Relaxed surfaces of FeS (P4/nmm)

Miller indices refer to the conventional cell with roughly a = 3.7 Å, c = 5.3 Å. A slab's termination, or an adsorbate's site, needn't be the most stable one. Unless it was free, the lattice is the bulk crystal's, which may come from another functional.

A (001) slab (16 Fe and 16 S atoms), relaxed in r2SCAN+rVV10:
32
Lattice="5.3328 0 0 0 10.3494 0 0 0 21.9263" pbc="T T F"
S 4 1.294 7.058
S 1.333 3.881 7.069
S 4 6.468 7.058
S 1.333 9.056 7.069
Fe 0.001 0.024 8.38
Fe 2.666 0.024 8.38
Fe 0.001 2.564 8.38
Fe 2.666 2.564 8.38
Fe 0.001 5.198 8.38
Fe 2.666 5.198 8.38
Fe 0.001 7.739 8.38
Fe 2.666 7.739 8.38
S 1.333 1.294 9.699
S 4 3.881 9.688
S 1.333 6.468 9.699
S 4 9.056 9.688
S 4 1.294 12.228
S 1.333 3.881 12.238
S 4 6.468 12.228
S 1.333 9.056 12.238
Fe -0.001 0.024 13.546
Fe 2.667 0.024 13.546
Fe -0.001 2.564 13.546
Fe 2.667 2.564 13.546
Fe -0.001 5.198 13.546
Fe 2.667 5.198 13.546
Fe -0.001 7.739 13.546
Fe 2.667 7.739 13.546
S 1.333 1.294 14.868
S 4 3.881 14.857
S 1.333 6.468 14.868
S 4 9.056 14.857
